Relaxed point defects in KBa3MgTa3N8 (P21/c)

Each is one defect in a periodic cell, named by the atoms that it adds and removes. Nearby atoms may have rearranged, and its site needn't be the most stable one. Unless it was free, the lattice is the bulk crystal's, which may come from another functional.

N in place of one Ta atom (Ba24K8Mg8N65Ta23, charge -5, atomic moments summing to 0.6 μB), loosely relaxed in r2SCAN:
128
Lattice="11.8548 0 -0.0008 0 11.9948 0 -0.2337 0 16.4497" pbc="T T T"
N 9.277 3.802 0.502
N 11.297 8.463 0.46
N 5.415 8.681 0.648
N 1.433 10.595 0.701
Ba 10.443 11.111 0.711
Ba 4.171 11.272 0.807
Mg 1.671 3.884 0.932
Ta 7.253 8.849 1.034
Ba 4.466 6.12 1.067
Ta 1.242 8.73 1.057
Mg 7.418 3.439 1.287
Ba 10.153 6.251 1.329
N 7.627 10.797 1.251
N 2.861 1.302 1.83
N 0.822 5.381 1.954
N 1.96 2.254 2.09
N 7.064 1.628 2.249
N 6.631 4.963 2.36
N 7.766 7.889 2.704
Ba 11.084 3.032 2.842
Ta 7.141 11.833 2.871
N 10.765 0.449 2.953
Ba 4.438 2.985 2.987
N 1.419 8.209 3.04
K 1.398 11.599 3.285
Ta 1.552 6.297 3.417
K 4.098 8.866 3.356
N 5.361 11.275 3.425
Ta 7.498 6.147 3.521
K 10.245 9.023 3.49
N 3.469 5.852 3.707
N 9.284 5.397 3.95
N 8.236 11.457 4.481
K 7.576 2.974 4.612
Ta 10.077 0.152 4.666
N 0.478 5.996 5.058
Ta 4.488 11.875 5.124
N 6.424 6.356 5.156
N 4.466 1.867 5.381
Ta 4.482 6.181 5.378
N 2.881 10.896 5.422
Ta 10.411 5.993 5.455
N 9.949 1.908 5.589
Ba 7.032 9.119 5.585
N 11.134 10.863 5.66
Ba 1.19 8.761 5.838
N 10.005 7.73 6.046
N 3.971 7.825 6.129
N 5.487 11.146 6.536
N 4.267 4.86 6.821
Mg 10.134 9.597 6.934
Ba 7.617 0.475 7.028
Mg 4.056 9.733 7.013
Ba 1.235 0.101 7.126
Ta 4.563 2.872 7.056
N 10.17 4.869 7.058
Ta 10.402 2.874 7.238
Ba 1.531 4.91 7.377
Ba 7.354 5.21 7.474
N 0.355 2.656 7.682
N 6.329 2.808 7.758
N 8.389 9.927 7.954
N 3.4 2.19 8.412
N 2.569 9.794 8.478
N 11.417 9.405 8.552
N 9.388 2.14 8.702
N 5.473 9.293 8.733
Ba 4.113 7.119 8.822
Ba 10.238 6.95 8.88
Mg 1.595 2.4 9.31
Ta 7.248 9.159 9.291
Ba 4.501 11.785 9.34
Mg 7.539 2.561 9.424
N 7.541 7.175 9.42
N 1.365 7.093 9.546
Ta 1.157 9.104 9.514
Ba 10.138 11.611 9.594
N 0.663 0.882 10.266
N 1.651 4.112 10.443
N 6.595 1.122 10.523
N 7.431 4.309 10.476
Ba 4.646 3.246 10.657
Ba 10.637 2.947 10.976
Ta 1.171 5.825 11.047
Ta 7.079 6.083 10.977
N 7.566 10.137 11.005
N 11.071 5.675 11.315
N 5.126 6.191 11.257
N 1.037 9.953 11.327
K 3.747 8.973 11.719
Ta 1.373 11.852 11.671
Ta 7.387 11.93 11.746
K 10.082 9.02 11.842
N 3.304 0.239 11.918
N 9.21 0.607 12.113
N 8.121 6.666 12.539
N 2.255 6.253 12.644
Ta 9.922 5.946 12.908
K 7.331 2.966 12.961
Ta 4.177 5.876 12.956
K 1.766 2.968 13.132
N 0.378 0.293 13.316
N 4.525 3.995 13.362
N 6.287 11.818 13.369
Ta 4.319 11.887 13.593
Ta 10.3 0.118 13.693
Ba 6.771 8.999 13.724
N 9.644 4.258 13.848
N 10.763 7.224 13.968
Ba 0.969 9.489 14.235
N 4.905 7.007 14.275
N 3.886 10.186 14.276
N 10.032 10.344 14.278
N 3.995 1.197 15.007
Ba 7.228 5.63 15.136
Ba 0.999 5.919 15.108
N 9.866 1.218 15.241
Ta 4.383 3.162 15.177
Mg 9.857 8.496 15.27
Mg 3.987 8.458 15.43
Ta 10.1 3.202 15.485
Ba 7.17 0.854 15.89
N 0.031 3.507 15.923
Ba 1.291 1.1 16.021
N 6.071 3.342 15.985
N 7.997 8.106 15.998
N 3.059 4.068 16.182
N 2.224 7.882 16.261

K in place of one N atom (Ba24K9Mg8N63Ta24, charge +2), relaxed in r2SCAN:
128
Lattice="11.8548 0 -0.0008 0 11.9948 0 -0.2337 0 16.4497" pbc="T T T"
N 9.326 3.733 0.158
N 5.576 8.571 0.433
N 11.478 8.603 0.395
Ba 4.316 10.757 0.562
Ba 10.227 10.944 0.615
Mg 1.74 3.474 1.011
Mg 7.528 3.594 1.128
Ba 4.442 6.252 1.131
Ta 1.345 8.833 1.099
Ba 10.324 6.22 1.191
Ta 7.286 8.909 1.163
N 1.618 10.807 1.245
N 7.483 10.922 1.255
K 4.361 1.672 1.485
N 0.921 5.036 1.995
N 6.859 5.275 2.033
N 1.649 1.723 2.126
N 7.37 1.884 2.277
Ba 10.804 2.814 2.401
Ta 1.284 11.976 2.783
Ta 7.179 0.082 2.852
N 1.511 7.997 2.89
N 7.495 8.172 3.003
N 11.186 11.962 3.019
N 5.274 11.873 3.232
Ta 1.6 6.129 3.39
Ta 7.558 6.285 3.447
K 4.068 9.04 3.476
K 10.116 9.015 3.513
Ba 5.288 3.546 3.651
N 9.407 5.647 3.746
N 3.498 5.669 3.749
N 2.316 11.476 4.408
N 8.299 11.718 4.444
Ta 10.228 0.119 4.739
K 1.54 3.005 4.733
Ta 4.148 0.106 4.829
K 8.203 3.124 4.76
N 6.394 5.91 5.005
N 0.571 5.966 5.047
N 10.527 1.962 5.303
N 4.037 1.972 5.413
Ta 10.482 6.037 5.365
Ta 4.471 6.144 5.416
Ba 1.06 8.912 5.612
Ba 6.896 9.077 5.63
N 10.141 7.752 6.045
N 4.156 7.876 6.022
N 10.954 10.951 6.022
N 4.916 11.099 6.216
N 10.084 4.82 6.852
N 4.126 4.887 6.88
Ba 1.336 0.294 7.018
Ba 7.284 0.31 7.012
Ta 4.425 2.905 7.13
Ta 10.469 2.87 7.085
Mg 10.037 9.516 7.131
Mg 4.061 9.554 7.189
Ba 7.376 5.13 7.518
N 6.249 2.768 7.591
Ba 1.434 5.123 7.568
N 0.328 2.779 7.824
N 8.184 9.843 7.951
N 2.223 9.867 7.962
N 9.244 2.113 8.344
N 3.378 2.187 8.545
N 5.282 9.26 8.837
Ba 4.206 6.869 8.938
Ba 10.135 6.878 8.872
N 11.194 9.292 8.861
Mg 7.459 2.49 9.285
Mg 1.582 2.49 9.422
Ta 1.156 9.117 9.356
Ta 7.089 9.119 9.351
Ba 4.262 11.744 9.445
N 1.461 7.135 9.502
N 7.397 7.142 9.521
Ba 10.191 11.746 9.452
N 6.57 0.983 10.319
N 0.645 0.966 10.383
N 7.543 4.229 10.401
N 1.637 4.255 10.494
Ba 10.519 3.091 10.742
Ba 4.606 3.054 10.871
Ta 7.095 5.941 11.042
Ta 1.168 5.977 11.062
N 1.517 10.002 11.097
N 7.347 10.026 11.109
N 5.133 5.878 11.309
N 11.058 5.902 11.275
K 9.9 8.919 11.64
K 4.087 8.985 11.656
Ta 1.441 11.852 11.676
Ta 7.345 11.896 11.651
N 9.203 0.502 11.984
N 3.29 0.488 12.066
N 8.144 6.429 12.658
N 2.223 6.543 12.671
K 7.516 2.991 12.93
Ta 10.011 5.831 12.93
Ta 4.065 5.863 12.949
K 1.422 2.982 12.983
N 6.308 0.008 13.338
N 0.329 11.821 13.301
N 4.02 3.976 13.507
N 10.082 3.967 13.519
Ta 10.235 11.907 13.572
Ta 4.366 11.962 13.63
Ba 0.998 9.057 13.767
Ba 6.957 9.162 13.853
N 4.96 6.92 14.211
N 10.827 6.968 14.187
N 3.991 10.21 14.227
N 9.753 10.188 14.175
N 10.003 1.08 15.142
N 4.026 1.136 15.214
Ta 4.285 3.089 15.19
Mg 4.058 8.375 15.206
Mg 9.962 8.427 15.247
Ta 10.287 3.061 15.265
Ba 1.081 5.836 15.26
Ba 7.166 5.831 15.274
Ba 1.201 0.755 15.696
Ba 7.253 1.005 15.796
N 0.211 3.237 15.886
N 5.897 3.44 16.029
N 2.346 8.136 16.262
N 8.274 8.189 16.347

K in place of one N atom (Ba24K9Mg8N63Ta24, charge +3, atomic moments summing to 0.5 μB), relaxed in r2SCAN:
128
Lattice="11.8548 0 -0.0008 0 11.9948 0 -0.2337 0 16.4497" pbc="T T T"
N 9.452 3.778 0.208
N 11.48 8.647 0.382
N 5.552 8.587 0.544
Ba 4.353 10.8 0.618
Ba 10.218 10.977 0.619
Mg 1.294 3.462 1.078
Mg 7.602 3.585 1.093
Ba 4.45 6.297 1.133
Ta 1.339 8.879 1.112
Ba 10.295 6.275 1.225
Ta 7.31 8.905 1.177
N 1.597 10.858 1.261
N 7.481 10.92 1.305
K 4.066 1.767 1.481
N 0.836 5.145 1.958
N 6.863 5.258 1.965
N 1.453 1.771 2.13
N 7.559 1.91 2.308
Ba 10.479 2.798 2.642
Ta 1.186 0.01 2.793
Ta 7.192 0.124 2.868
N 1.503 8.038 2.91
N 7.66 8.098 2.963
N 5.249 0.076 3.143
N 11.099 11.902 3.072
Ta 1.574 6.161 3.382
Ta 7.585 6.211 3.416
K 10.214 9.003 3.504
K 4.029 9.093 3.529
Ba 5.354 3.51 3.594
N 3.461 5.634 3.73
N 9.378 5.462 3.777
N 2.292 11.566 4.376
N 8.224 11.681 4.504
K 1.541 3.013 4.746
Ta 10.166 0.059 4.801
Ta 4.144 0.157 4.773
N 6.375 5.88 4.944
N 0.539 6.001 5.038
K 8.053 2.999 5.067
N 10.472 1.9 5.368
N 4.078 2.003 5.4
Ta 10.445 5.991 5.372
Ta 4.46 6.122 5.386
Ba 6.99 9.029 5.581
Ba 1.047 8.891 5.653
N 10.014 7.7 6.017
N 4.176 7.856 6.003
N 10.946 10.887 6.045
N 4.927 11.058 6.078
N 10.111 4.8 6.889
N 4.133 4.902 6.885
Ba 1.327 0.268 7.015
Ba 7.162 0.232 7.108
Ta 4.461 2.925 7.118
Ta 10.496 2.85 7.125
Mg 10.024 9.449 7.134
Mg 4.101 9.564 7.142
Ba 7.365 5.213 7.504
N 6.297 2.813 7.555
Ba 1.445 5.128 7.562
N 0.39 2.764 7.779
N 2.268 9.822 7.974
N 8.212 9.849 7.961
N 9.313 2.109 8.429
N 3.431 2.17 8.528
N 11.224 9.219 8.822
N 5.309 9.319 8.804
Ba 10.155 6.817 8.911
Ba 4.214 6.917 8.906
Mg 7.5 2.52 9.261
Ta 7.105 9.138 9.347
Mg 1.619 2.472 9.393
Ta 1.175 9.079 9.356
Ba 10.177 11.697 9.42
N 1.494 7.107 9.537
N 7.395 7.159 9.494
Ba 4.206 11.727 9.487
N 6.587 0.973 10.248
N 0.677 0.921 10.325
N 7.481 4.26 10.393
N 1.691 4.222 10.486
Ba 10.554 3.024 10.799
Ba 4.671 3.102 10.781
Ta 7.095 5.99 11.033
Ta 1.209 5.928 11.081
N 1.505 9.966 11.105
N 7.385 10.045 11.103
N 11.1 5.828 11.294
N 5.143 6.004 11.351
K 9.934 8.935 11.635
Ta 7.35 11.92 11.614
K 4.079 8.967 11.66
Ta 1.426 11.823 11.655
N 9.199 0.544 11.971
N 3.271 0.446 12.075
N 8.177 6.509 12.618
N 2.244 6.458 12.722
K 7.477 3 12.922
Ta 10.014 5.849 12.924
K 1.548 2.944 12.954
Ta 4.1 5.836 12.99
N 6.299 0.053 13.298
N 0.305 11.812 13.273
N 4.179 3.905 13.434
N 9.966 4.006 13.571
Ta 10.218 11.934 13.557
Ta 4.373 11.964 13.625
Ba 1.01 9.062 13.77
Ba 6.978 9.166 13.805
N 10.834 7 14.173
N 4.047 10.21 14.245
N 9.706 10.227 14.171
N 4.917 6.826 14.358
N 10.028 1.121 15.129
Ta 4.359 3.099 15.149
N 4.015 1.176 15.196
Ba 7.252 5.819 15.248
Mg 9.956 8.462 15.235
Ta 10.347 3.094 15.266
Ba 1.081 5.919 15.268
Mg 4.087 8.4 15.258
Ba 1.193 0.708 15.648
N 0.369 3.264 15.668
Ba 7.287 0.941 15.773
N 5.998 3.369 15.954
N 2.352 8.198 16.286
N 8.237 8.221 16.285

K in place of one N atom (Ba24K9Mg8N63Ta24, charge +1, atomic moments summing to 0.5 μB), loosely relaxed in r2SCAN:
128
Lattice="11.8548 0 -0.0008 0 11.9948 0 -0.2337 0 16.4497" pbc="T T T"
N 9.334 3.757 0.161
N 11.464 8.609 0.377
N 5.559 8.551 0.46
Ba 4.309 10.756 0.576
Ba 10.222 10.941 0.616
Mg 7.522 3.581 1.103
Ba 4.441 6.128 1.072
Ta 1.322 8.814 1.104
Ta 7.282 8.892 1.149
Mg 1.788 3.501 1.165
Ba 10.321 6.219 1.207
N 1.611 10.784 1.237
N 7.475 10.903 1.242
K 4.437 1.706 1.383
N 6.857 5.248 2.039
N 1.605 1.674 2.141
N 0.83 5.022 2.112
N 7.384 1.856 2.227
Ba 10.797 2.787 2.384
Ta 7.169 0.07 2.829
Ta 1.273 11.93 2.794
N 1.378 8.025 2.922
N 7.533 8.157 2.984
N 11.176 11.912 3.036
N 5.256 11.876 3.198
Ta 1.552 6.167 3.439
Ta 7.555 6.275 3.445
K 4.029 8.983 3.456
K 10.146 8.996 3.499
Ba 5.157 3.572 3.596
N 9.402 5.639 3.759
N 3.477 5.813 3.761
N 2.316 11.448 4.424
N 8.288 11.711 4.431
Ta 10.213 0.112 4.743
K 1.523 2.999 4.711
K 8.156 3.121 4.69
Ta 4.15 0.095 4.81
N 6.396 5.969 5.017
N 0.564 6.003 5.121
N 10.499 1.964 5.293
N 4.036 1.953 5.419
Ta 10.464 6.041 5.383
Ta 4.473 6.181 5.425
Ba 6.905 9.067 5.604
Ba 1.046 8.926 5.657
N 10.938 10.961 6.043
N 10.091 7.753 6.051
N 4.174 7.9 6.078
N 4.939 11.091 6.189
N 10.063 4.817 6.864
N 4.122 4.884 6.862
Ba 1.349 0.307 7.018
Ba 7.273 0.327 6.981
Ta 4.408 2.903 7.126
Ta 10.446 2.864 7.08
Mg 10.015 9.519 7.127
Mg 4.079 9.591 7.213
Ba 7.355 5.109 7.507
Ba 1.443 5.097 7.58
N 6.208 2.753 7.667
N 0.3 2.765 7.83
N 8.17 9.875 7.934
N 2.237 9.894 7.998
N 9.226 2.103 8.343
N 3.328 2.195 8.517
N 11.193 9.284 8.839
Ba 4.207 6.91 8.918
Ba 10.132 6.87 8.865
N 5.285 9.304 8.883
Mg 7.466 2.481 9.307
Ta 7.106 9.139 9.349
Mg 1.557 2.484 9.432
Ta 1.146 9.121 9.363
N 1.468 7.14 9.495
N 7.416 7.156 9.496
Ba 10.176 11.738 9.453
Ba 4.293 11.791 9.46
N 0.631 0.965 10.404
N 6.584 0.992 10.37
N 7.549 4.241 10.399
N 1.618 4.254 10.49
Ba 4.641 3.1 10.815
Ba 10.521 3.094 10.753
Ta 7.111 5.964 11.026
Ta 1.169 5.983 11.057
N 1.442 9.98 11.125
N 7.442 10.035 11.093
N 5.15 5.937 11.275
N 11.06 5.912 11.263
K 4.04 9.001 11.649
K 9.973 8.935 11.653
Ta 1.431 11.84 11.687
Ta 7.378 11.892 11.68
N 3.299 0.428 12.041
N 9.223 0.544 12.019
N 8.16 6.437 12.649
N 2.226 6.539 12.662
K 7.544 3.001 12.935
Ta 10.033 5.849 12.928
Ta 4.082 5.884 12.92
K 1.47 2.971 12.979
N 0.358 11.846 13.335
N 4.089 3.979 13.368
N 6.322 11.906 13.35
N 10.15 3.997 13.546
Ta 4.367 11.923 13.625
Ta 10.264 11.934 13.596
Ba 1.014 9.071 13.819
Ba 6.947 9.129 13.829
N 4.969 6.923 14.205
N 10.86 7.005 14.157
N 3.971 10.176 14.233
N 9.768 10.215 14.187
Ta 4.407 3.026 15.003
N 3.991 1.089 15.193
N 10.04 1.101 15.172
Ba 1.099 5.799 15.247
Mg 4.057 8.352 15.24
Mg 9.955 8.433 15.232
Ta 10.319 3.085 15.298
Ba 7.173 5.821 15.26
Ba 1.228 0.806 15.745
Ba 7.284 0.983 15.766
N 0.22 3.274 15.991
N 5.949 3.434 15.96
N 2.335 8.078 16.295
N 8.256 8.181 16.309

K in place of one Mg atom (Ba24K9Mg7N64Ta24, charge -1), loosely relaxed in r2SCAN:
128
Lattice="11.8548 0 -0.0008 0 11.9948 0 -0.2337 0 16.4497" pbc="T T T"
N 9.517 4.009 0.407
N 11.347 8.732 0.484
Ba 4.264 11.017 0.643
N 5.451 8.647 0.657
Ba 10.415 11.235 0.745
Mg 7.649 3.42 1.038
Ta 7.306 8.791 1.009
Ba 4.457 6.139 1.21
Ta 1.227 8.863 1.211
N 7.659 10.755 1.217
N 1.548 10.831 1.307
Ba 10.175 6.402 1.394
K 1.54 4.002 1.452
N 7.685 1.654 2.15
N 6.648 4.824 2.151
N 2.149 1.578 2.307
Ba 4.748 2.662 2.38
N 7.84 7.767 2.627
Ta 7.302 11.905 2.753
Ba 10.321 2.962 2.863
Ta 1.423 11.979 2.914
N 1.21 8.095 3.033
N 5.36 11.851 3.102
N 11.337 0.269 3.233
N -0.034 5.196 3.174
Ta 7.442 6.001 3.408
K 3.969 8.974 3.406
K 10.189 9.056 3.513
N 3.178 5.556 3.794
Ta 1.313 6.316 3.845
N 9.068 5.213 4.091
N 8.401 11.345 4.31
N 2.46 11.402 4.518
K 7.32 2.934 4.697
K 1.782 3.014 4.735
Ta 4.313 0.078 4.762
Ta 10.17 0.088 4.811
N 6.228 6.253 4.938
N 4.4 1.976 5.25
Ta 4.328 6.106 5.344
Ta 10.447 5.986 5.389
Ba 7.027 8.947 5.434
N 9.842 1.87 5.528
N 0.576 6.489 5.621
Ba 1.144 9.054 5.845
N 9.718 7.623 5.948
N 3.93 7.825 6.027
N 5.113 11.046 6.114
N 10.953 10.965 6.106
Ba 7.419 0.332 6.916
N 4.2 4.87 6.872
Ta 4.55 2.893 7.011
N 10.22 4.836 6.961
Mg 9.995 9.396 7.03
Ba 1.439 0.229 7.068
Mg 4.176 9.581 7.149
Ta 10.417 2.848 7.158
Ba 7.391 5.253 7.281
N 0.401 2.628 7.553
N 6.336 2.786 7.623
Ba 1.492 5.04 7.611
N 8.208 9.917 7.802
N 2.41 9.852 8.233
N 3.399 2.141 8.344
N 9.42 2.147 8.628
N 11.289 9.148 8.641
Ba 4.205 6.995 8.845
N 5.376 9.336 8.821
Ba 10.224 6.749 8.946
Ta 7.207 9.153 9.229
Mg 1.589 2.425 9.286
Mg 7.556 2.559 9.297
N 7.476 7.164 9.309
Ta 1.141 9.079 9.442
Ba 10.188 11.615 9.424
Ba 4.435 11.808 9.436
N 1.521 7.123 9.635
N 0.664 0.933 10.292
N 6.665 1.075 10.406
N 1.741 4.156 10.396
N 7.473 4.31 10.365
Ba 4.701 3.254 10.615
Ta 7.135 6.073 10.906
N 7.71 10.111 10.897
Ba 10.571 2.945 10.988
Ta 1.252 5.837 11.091
N 1.067 9.96 11.236
N 11.158 5.683 11.344
N 5.203 6.175 11.291
Ta 7.457 11.888 11.646
K 3.72 8.898 11.675
Ta 1.383 11.845 11.657
K 10.122 9.044 11.783
N 3.31 0.218 11.911
N 9.243 0.593 12.144
N 8.241 6.687 12.427
N 2.322 6.256 12.697
K 7.358 2.943 12.862
Ta 10.002 5.95 12.92
K 1.824 2.928 12.977
Ta 4.235 5.823 12.972
N 6.279 11.671 13.217
N 4.503 3.927 13.343
N 0.472 0.201 13.371
Ba 6.81 8.901 13.608
Ta 4.342 11.795 13.552
Ta 10.382 0.122 13.705
N 9.622 4.213 13.707
N 10.85 7.159 14.095
Ba 0.939 9.379 14.118
N 3.885 10.102 14.264
N 10.056 10.377 14.332
N 4.931 6.89 14.356
N 4.13 1.063 15.04
Ta 4.588 3.03 15.134
Ba 7.318 5.614 15.107
Ba 1.196 5.892 15.085
N 9.989 1.258 15.253
Ta 10.214 3.263 15.344
Mg 9.894 8.533 15.276
Mg 4.03 8.367 15.413
N 0.201 3.524 15.534
Ba 7.284 0.636 15.623
N 6.373 3.092 15.753
Ba 1.486 1.321 15.964
N 8.03 8.11 15.954
N 3.462 3.818 16.42
N 2.236 8.08 16.418

Ba in place of one N atom (Ba25K8Mg8N63Ta24, charge +1), loosely relaxed in r2SCAN:
128
Lattice="11.8548 0 -0.0008 0 11.9948 0 -0.2337 0 16.4497" pbc="T T T"
N 9.293 3.821 0.133
N 11.414 8.636 0.378
N 5.518 8.512 0.533
Ba 4.329 10.735 0.599
Ba 10.234 10.979 0.62
Mg 7.511 3.575 1.096
Ba 4.477 6.075 1.065
Ta 1.274 8.8 1.106
Ta 7.294 8.851 1.091
Ba 10.35 6.236 1.23
N 1.603 10.768 1.222
N 7.479 10.857 1.222
Mg 1.75 3.565 1.3
Ba 4.526 1.867 1.378
N 1.648 1.646 2.137
N 7.39 1.816 2.163
N 6.791 5.139 2.151
N 0.694 4.945 2.327
Ba 10.743 2.779 2.387
Ta 7.18 0.038 2.792
Ta 1.288 11.907 2.788
N 1.232 8.012 2.92
N 7.709 8.075 2.87
N 11.192 11.93 3.024
N 5.264 11.903 3.191
Ta 1.5 6.184 3.506
Ta 7.586 6.235 3.458
K 3.943 8.967 3.452
K 10.234 8.996 3.493
Ba 5.066 3.678 3.783
N 9.394 5.512 3.794
N 3.454 5.943 3.772
N 2.325 11.396 4.42
N 8.299 11.696 4.396
Ta 10.224 0.1 4.724
K 1.468 2.986 4.71
K 8.141 3.034 4.663
Ta 4.144 0.077 4.81
N 6.386 6.144 5.03
N 0.563 6.084 5.219
N 10.498 1.945 5.31
Ta 10.446 6.021 5.399
Ta 4.45 6.269 5.438
N 3.964 1.91 5.48
Ba 6.947 9.041 5.532
Ba 1.077 8.932 5.721
N 9.966 7.722 6.016
N 10.956 10.928 5.996
N 4.096 7.944 6.153
N 4.974 11.066 6.156
N 4.17 4.877 6.809
N 10.069 4.809 6.898
Ba 1.354 0.329 7.014
Ba 7.287 0.302 6.951
Ta 4.411 2.896 7.146
Ta 10.456 2.854 7.09
Mg 9.99 9.505 7.067
Mg 4.107 9.636 7.266
Ba 7.35 5.122 7.481
N 6.226 2.723 7.636
Ba 1.481 5.091 7.592
N 0.319 2.765 7.826
N 8.16 9.871 7.881
N 2.276 9.983 8.08
N 9.256 2.068 8.358
N 3.349 2.242 8.57
N 11.213 9.27 8.724
Ba 4.234 6.933 8.934
Ba 10.122 6.881 8.853
N 5.296 9.341 8.947
Mg 7.479 2.463 9.284
Ta 7.138 9.147 9.329
Mg 1.564 2.506 9.448
Ta 1.128 9.145 9.358
N 1.493 7.171 9.473
N 7.413 7.158 9.476
Ba 10.164 11.696 9.468
Ba 4.342 11.842 9.474
N 0.624 1.007 10.431
N 6.618 1 10.402
N 7.538 4.236 10.359
N 1.611 4.294 10.482
Ba 10.532 3.107 10.724
Ba 4.678 3.123 10.852
Ta 1.173 6.028 11.039
Ta 7.131 5.959 11.005
N 7.627 10.053 11.025
N 11.066 5.952 11.243
N 1.224 9.977 11.155
N 5.179 5.949 11.293
K 3.882 9.024 11.623
K 10.095 8.955 11.673
Ta 1.4 11.837 11.689
Ta 7.427 11.874 11.683
N 3.317 0.286 12.008
N 9.235 0.6 12.065
N 8.184 6.407 12.631
N 2.236 6.623 12.627
K 1.384 2.963 12.942
K 7.672 2.985 12.878
Ta 4.062 5.911 12.907
Ta 10.071 5.869 12.922
N 3.904 4.021 13.333
N 6.324 11.742 13.315
N 0.395 11.938 13.368
N 10.245 4.023 13.557
Ta 4.377 11.836 13.609
Ta 10.298 11.986 13.625
Ba 6.924 9.036 13.733
Ba 0.994 9.123 13.891
N 10.887 7.045 14.135
N 9.83 10.257 14.199
N 4.94 6.85 14.274
N 3.958 10.109 14.255
Ta 4.48 2.942 14.826
N 4.013 1.048 15.156
N 10.061 1.143 15.206
Ba 1.162 5.764 15.16
Ba 7.211 5.76 15.195
Mg 9.933 8.448 15.215
Ta 10.326 3.131 15.329
Mg 4.035 8.302 15.282
Ba 7.295 0.916 15.691
Ba 1.236 0.879 15.778
N 5.899 3.412 15.957
N 0.193 3.34 16.095
N 8.18 8.148 16.17
N 2.282 8.022 16.308

Ba in place of one N atom (Ba25K8Mg8N63Ta24, charge +3), loosely relaxed in r2SCAN:
128
Lattice="11.8548 0 -0.0008 0 11.9948 0 -0.2337 0 16.4497" pbc="T T T"
N 3.269 3.84 0.146
N 9.469 3.908 0.291
N 5.405 8.823 0.551
Ba 4.444 11.254 0.737
N 11.271 8.856 0.795
Ba 10.317 11.307 0.809
Ta 7.247 8.958 1.017
Ba 4.624 6.281 1.117
Mg 7.691 3.494 1.18
Ba 10.127 6.414 1.235
Ta 1.245 9.037 1.199
N 7.564 10.921 1.244
N 1.575 11.066 1.292
Mg 2.225 3.956 1.944
N 0.714 5.287 1.976
N 6.721 4.999 2.153
N 7.722 1.777 2.326
N 1.79 2.013 2.419
Ba 5.008 2.819 2.624
N 7.636 7.936 2.672
Ba 10.677 3.089 2.819
Ta 7.304 0.014 2.856
Ta 1.367 0.217 2.922
N 1.672 8.147 2.905
N 5.356 0.001 3.147
N 11.294 0.28 3.207
Ta 7.47 6.153 3.437
Ta 1.5 6.273 3.394
K 4.205 9.096 3.417
K 10.052 9.068 3.526
N 3.272 5.349 3.588
N 9.265 5.443 3.866
N 8.367 11.38 4.397
N 2.406 11.666 4.495
Ta 10.154 0.119 4.822
Ta 4.316 0.153 4.815
K 7.592 3.126 4.842
K 1.888 2.984 5.038
N 0.417 6.167 5.032
N 6.291 6.229 5.008
Ta 4.348 6.04 5.228
N 4.56 2.017 5.301
Ta 10.333 6.059 5.417
N 9.918 1.906 5.539
Ba 7.044 9.003 5.62
Ba 1.071 8.909 5.651
N 3.782 7.722 5.832
N 9.789 7.75 6.02
N 5.048 11.018 6.123
N 10.948 10.958 6.072
N 4.142 4.89 6.79
Ba 7.402 0.404 6.979
Ta 4.624 2.957 7.049
N 10.115 4.876 6.968
Mg 4.082 9.448 7.002
Ba 1.295 0.139 7.115
Mg 10.015 9.469 7.128
Ta 10.432 2.901 7.181
N 0.435 2.759 7.473
Ba 1.397 5.203 7.489
Ba 7.347 5.351 7.474
N 6.401 2.905 7.677
N 8.257 9.993 8.026
N 2.376 9.743 8.078
N 3.496 2.19 8.382
N 5.386 9.123 8.541
N 9.486 2.178 8.684
N 11.294 9.141 8.717
Ba 4.2 6.86 8.84
Ba 10.196 6.772 9.028
Mg 1.626 2.461 9.142
Ba 4.418 11.749 9.245
Ta 7.098 9.142 9.295
Mg 7.614 2.616 9.35
Ta 1.19 9.045 9.396
Ba 10.182 11.648 9.431
N 7.532 7.212 9.537
N 1.569 7.083 9.665
N 0.849 0.759 9.933
N 6.65 1.094 10.354
N 1.441 4.067 10.389
N 7.407 4.343 10.451
Ba 4.713 3.131 10.693
Ba 10.727 2.874 11.028
Ta 1.225 5.785 11.097
Ta 7.079 6.077 11.069
N 7.044 10.057 11.072
N 1.303 9.962 11.183
N 5.132 6.183 11.411
K 4.048 9.072 11.508
Ta 1.467 11.889 11.465
N 11.184 6.069 11.557
K 9.626 9.071 11.714
Ta 7.291 11.892 11.657
N 3.36 0.386 11.856
N 9.207 0.221 12.04
N 8.152 6.578 12.673
N 2.226 6.038 12.787
K 7.272 2.974 12.889
N 0.358 0.544 12.986
K 1.894 2.942 12.962
Ta 4.159 5.826 13.083
Ta 9.943 5.866 13.07
Ba 0.736 8.267 13.18
N 6.287 0.078 13.351
Ta 4.35 0.021 13.526
N 9.731 3.978 13.513
Ta 10.426 0.044 13.569
N 4.507 3.969 13.57
Ba 6.646 8.997 13.788
N 3.97 10.261 14.147
N 10.578 10.267 14.244
N 4.771 6.935 14.494
N 10.658 6.854 14.516
Ba 1.469 10.873 14.945
N 3.768 1.19 15.042
N 10.05 1.172 15.182
Ta 10.03 3.134 15.22
Ba 7.203 5.688 15.202
Ta 4.35 3.097 15.339
Mg 3.891 8.546 15.363
Mg 10.012 8.615 15.39
Ba 1.123 5.8 15.643
Ba 7.306 0.88 15.731
N 8.063 8.284 16.017
N 1.969 8.424 16.081
N 6.035 3.148 16.154
Ba 1.263 1.832 16.251
